Relaxed surfaces of Dy3Sn4Ga (P-6)

Miller indices refer to the conventional cell with roughly a = 7.5 Å, c = 4.2 Å. A slab's termination, or an adsorbate's site, needn't be the most stable one. Unless it was free, the lattice is the bulk crystal's, which may come from another functional.

A (10-10) slab (6 Dy, 2 Ga and 8 Sn atoms), relaxed in r2SCAN with the first 6 atoms held:
16
Lattice="4.2675 0 0 0 7.4188 0 0 0 26.4624" pbc="T T F"
Dy 0 1.334 11.632
Sn 2.134 3.709 11.903
Sn 2.134 6.534 12.367
Sn 2.134 1.895 14.116
Dy 0 4.663 14.095
Sn 2.134 6.409 15.649
Sn 2.134 5.904 7.635
Dy 0 0.769 7.915
Sn 2.134 2.768 9.055
Ga 2.134 0.006 9.837
Dy 0 5.141 9.993
Ga 2.134 3.69 16.133
Dy 0 1.333 16.432
Dy 0 4.994 17.9
Sn 2.134 7.233 18.53
Sn 2.134 2.693 18.643

A (11-20) slab (9 Dy, 3 Ga and 12 Sn atoms), relaxed in r2SCAN with the first 9 atoms held:
24
Lattice="4.2675 0 0 0 12.8498 0 0 0 27.7464" pbc="T T F"
Sn 2.134 0.072 12.185
Dy 0 2.361 12.658
Dy 0 10.438 12.745
Dy 0 6.476 13.125
Sn 2.134 4.283 14.079
Ga 2.134 8.567 14.079
Sn 2.134 11.173 14.964
Sn 2.134 1.605 15.089
Sn 2.134 6.497 15.894
Sn 2.134 1.933 7.818
Dy 0 3.786 9.153
Dy 0 0.15 9.524
Sn 2.134 10.762 10.127
Ga 2.134 2.145 10.485
Sn 2.134 4.86 11.173
Sn 2.134 8.221 11.419
Dy 0 8.849 16.26
Dy 0 4.044 16.476
Dy 0 12.775 16.822
Ga 2.134 2.123 17.678
Sn 2.134 10.429 17.886
Sn 2.134 4.454 18.947
Sn 2.134 0.028 19.376
Dy 0 2.302 19.746

A (12-30) slab (15 Dy, 5 Ga and 20 Sn atoms), relaxed in r2SCAN with the first 21 atoms held:
40
Lattice="4.2675 0 0 0 19.6284 0 0 0 30.0941" pbc="T T F"
Dy 0 17.512 11.895
Sn 2.134 11.216 12.042
Sn 2.134 8.395 12.527
Dy 0 2.587 12.711
Ga 2.134 15.422 12.851
Dy 0 6.539 13.948
Sn 2.134 13.047 14.242
Sn 2.134 17.815 14.213
Dy 0 10.502 14.323
Sn 2.134 4.206 14.47
Sn 2.134 1.385 14.955
Dy 0 15.205 15.139
Ga 2.134 8.412 15.279
Dy 0 19.158 16.376
Sn 2.134 10.805 16.641
Sn 2.134 6.037 16.67
Dy 0 3.492 16.752
Sn 2.134 16.824 16.898
Sn 2.134 14.003 17.384
Dy 0 8.195 17.567
Ga 2.134 1.402 17.708
Sn 2.134 2.954 7.872
Dy 0 0.886 9.201
Sn 2.134 18.171 9.3
Dy 0 4.532 9.523
Sn 2.134 15.453 10.176
Ga 2.134 2.663 10.534
Sn 2.134 0.252 11.726
Sn 2.134 5.204 11.708
Dy 0 13.547 11.678
Dy 0 12.046 18.773
Dy 0 16.133 19.173
Sn 2.134 3.546 19.278
Sn 2.134 18.657 19.279
Sn 2.134 9.562 19.371
Dy 0 1.283 19.745
Ga 2.134 14.044 20.019
Sn 2.134 11.688 21.318
Sn 2.134 16.134 21.67
Dy 0 13.864 22.073

A (21-30) slab (15 Dy, 5 Ga and 20 Sn atoms), relaxed in r2SCAN with the first 22 atoms held:
40
Lattice="4.2675 0 0 0 19.6284 0 0 0 29.8083" pbc="T T F"
Dy 0 6.179 12.107
Dy 0 2.05 12.425
Sn 2.134 19.341 12.393
Sn 2.134 14.385 12.527
Ga 2.134 8.412 12.648
Sn 2.134 11.139 13.025
Dy 0 17.008 13.413
Sn 2.134 4.206 13.458
Dy 0 13.189 14.535
Sn 2.134 6.723 14.821
Dy 0 9.06 14.853
Sn 2.134 1.767 14.955
Ga 2.134 15.422 15.077
Sn 2.134 18.149 15.453
Dy 0 4.39 15.841
Sn 2.134 11.216 15.886
Dy 0 0.571 16.963
Sn 2.134 13.733 17.25
Dy 0 16.07 17.282
Sn 2.134 8.777 17.384
Ga 2.134 2.804 17.505
Sn 2.134 5.531 17.881
Sn 2.134 0.665 7.767
Dy 0 2.761 8.709
Dy 0 18.876 9.783
Sn 2.134 7.741 10.089
Ga 2.134 1.429 10.327
Sn 2.134 4.246 10.481
Sn 2.134 16.778 10.855
Dy 0 9.796 11.144
Dy 0 11.391 18.286
Sn 2.134 18.038 18.44
Dy 0 7.428 19.389
Sn 2.134 1.046 19.539
Dy 0 3.455 19.568
Ga 2.134 9.727 19.832
Sn 2.134 12.259 20.623
Sn 2.134 5.318 20.89
Dy 0 10.303 21.825
Sn 2.134 7.999 21.897
